Relaxed surfaces of InTiCu2 (Fm-3m)

Miller indices refer to the conventional cell with roughly a = 6.2 Å. A slab's termination, or an adsorbate's site, needn't be the most stable one. Unless it was free, the lattice is the bulk crystal's, which may come from another functional.

A (110) slab (14 Cu, 7 In and 7 Ti atoms), relaxed in r2SCAN:
28
Lattice="4.3828 0 0 0 6.1982 0 0 0 27.8483" pbc="T T F"
In 0 0 7.112
Cu 2.191 1.682 7.391
Cu 2.191 4.516 7.391
Ti 0 3.099 7.459
Ti 2.191 0 9.525
Cu 0 1.467 9.464
Cu 0 4.731 9.464
In 2.191 3.099 9.618
In 0 0 11.719
Ti 0 3.099 11.699
Cu 2.191 1.522 11.765
Cu 2.191 4.676 11.765
Ti 2.191 0 13.924
Cu 0 1.553 13.924
In 2.191 3.099 13.924
Cu 0 4.645 13.924
In 0 0 16.129
Cu 2.191 1.522 16.083
Ti 0 3.099 16.149
Cu 2.191 4.676 16.083
In 2.191 3.099 18.23
Ti 2.191 0 18.323
Cu 0 1.467 18.385
Cu 0 4.731 18.385
Ti 0 3.099 20.39
Cu 2.191 1.682 20.457
Cu 2.191 4.516 20.457
In 0 0 20.736

A (331) slab (32 Cu, 16 In and 16 Ti atoms), relaxed in r2SCAN:
64
Lattice="8.7655 0 0 2.1914 9.552 0 0 0 26.0756" pbc="T T F"
In 2.187 9.42 7.497
Cu 4.405 7.896 7.898
Cu 8.729 7.901 7.88
Ti 6.566 6.482 8.227
Ti 2.18 6.602 8.204
Cu 4.352 5.213 8.372
Cu 8.774 5.155 8.441
In 6.52 3.52 8.555
In 2.225 3.567 8.617
Cu 8.765 2.137 8.917
Cu 6.567 8.879 9.07
Cu 4.369 1.96 9.157
Ti 2.121 0.533 9.42
Ti 6.63 0.545 9.408
Cu 2.193 8.467 10.062
In 4.479 7.079 10.336
In 8.661 7.104 10.312
Cu 6.595 5.425 10.58
Cu 2.167 5.599 10.555
Ti 8.782 4.046 10.846
Ti 4.364 4.077 10.835
Cu 2.262 2.514 11.207
Cu 6.506 2.597 11.158
In 4.399 0.869 11.525
In 8.746 1.116 11.533
Cu 4.296 9.105 12.003
Cu 8.845 9.058 12.058
Ti 2.198 7.496 12.423
Ti 6.571 7.521 12.354
Cu 8.761 5.964 12.721
Cu 4.389 6.067 12.84
In 2.215 4.524 13.009
In 6.55 4.526 13.067
Cu 4.376 2.983 13.236
Cu 8.77 3.085 13.355
Ti 2.194 1.529 13.721
Ti 6.568 1.553 13.653
Cu 10.877 9.543 14.018
Cu 6.661 9.496 14.073
In 8.785 7.933 14.542
In 4.367 8.18 14.551
Cu 2.259 6.452 14.918
Cu 6.504 6.535 14.868
Ti 4.402 4.972 15.24
Ti 8.749 5.003 15.23
Cu 6.599 3.45 15.52
Cu 2.171 3.625 15.496
In 4.286 1.971 15.74
In 8.87 1.945 15.763
Cu 6.573 0.583 16.013
Ti 2.135 8.504 16.668
Ti 6.645 8.516 16.655
Cu 4.396 7.089 16.919
Cu 2.198 0.171 17.006
Cu 8.766 6.912 17.159
In 2.245 5.53 17.521
In 6.541 5.482 17.459
Cu 8.757 3.895 17.634
Cu 4.414 3.837 17.704
Ti 2.199 2.567 17.848
Ti 6.586 2.447 17.872
Cu 8.802 1.148 18.196
Cu 4.36 1.153 18.178
In 8.77 9.182 18.579

A (111) slab (16 Cu, 8 In and 8 Ti atoms), relaxed in r2SCAN:
32
Lattice="4.3828 0 0 0 7.5912 0 0 0 29.014" pbc="T T F"
In 0 7.543 7.535
Cu 2.191 6.175 8.208
Cu 0 2.52 8.377
Ti 2.191 1.174 9.055
Ti 0 5.096 9.132
Cu 2.191 3.746 9.244
Cu 0 0.039 10.254
In 0 2.628 10.929
In 2.191 6.208 10.868
Cu 2.191 1.186 11.734
Cu 0 5.123 11.89
Ti 2.191 3.764 12.679
Ti 0 0.015 12.774
Cu 2.191 6.277 13.546
Cu 0 2.561 13.659
In 2.191 1.244 14.462
In 0 5.082 14.552
Cu 2.191 3.765 15.355
Cu 0 0.049 15.468
Ti 2.191 6.311 16.24
Ti 0 2.562 16.335
Cu 2.191 1.203 17.124
Cu 0 5.14 17.28
In 0 0.118 18.147
In 2.191 3.698 18.085
Cu 2.191 6.287 18.76
Cu 0 2.58 19.77
Ti 2.191 1.23 19.882
Ti 0 5.152 19.959
Cu 2.191 3.806 20.637
Cu 0 0.151 20.806
In 2.191 6.375 21.479

A (221) slab (20 Cu, 10 In and 10 Ti atoms), relaxed in r2SCAN:
40
Lattice="4.3828 0 0 0 13.1483 0 0 0 25.0303" pbc="T T F"
Cu 2.191 4.223 7.676
In 2.191 9.394 8.027
Ti 0 2.885 8.142
Cu 0 7.915 8.343
Cu 2.191 1.568 8.377
In 0 13.124 8.642
Cu 0 5.314 8.75
Ti 2.191 6.593 8.936
Cu 2.191 11.741 9.321
Ti 0 10.231 9.764
In 2.191 3.694 10.121
Cu 0 2.058 10.531
Cu 2.191 8.74 10.677
In 0 7.26 10.892
Ti 2.191 0.765 10.969
Cu 0 12.453 11.298
Cu 2.191 5.943 11.604
Ti 0 4.367 11.875
In 2.191 11.046 11.923
Cu 0 9.52 12.337
Cu 2.191 2.898 12.693
In 0 1.372 13.107
Ti 2.191 8.051 13.156
Cu 0 6.475 13.427
Cu 2.191 13.113 13.732
In 2.191 5.158 14.138
Ti 0 11.653 14.062
Cu 0 3.678 14.353
Cu 2.191 10.36 14.499
In 0 8.723 14.909
Ti 2.191 2.187 15.266
Cu 0 0.677 15.71
Ti 0 5.825 16.095
Cu 2.191 7.104 16.28
In 2.191 12.442 16.388
Cu 2.191 4.502 16.687
Cu 0 10.85 16.653
Ti 2.191 9.533 16.888
In 0 3.023 17.003
Cu 0 8.195 17.355
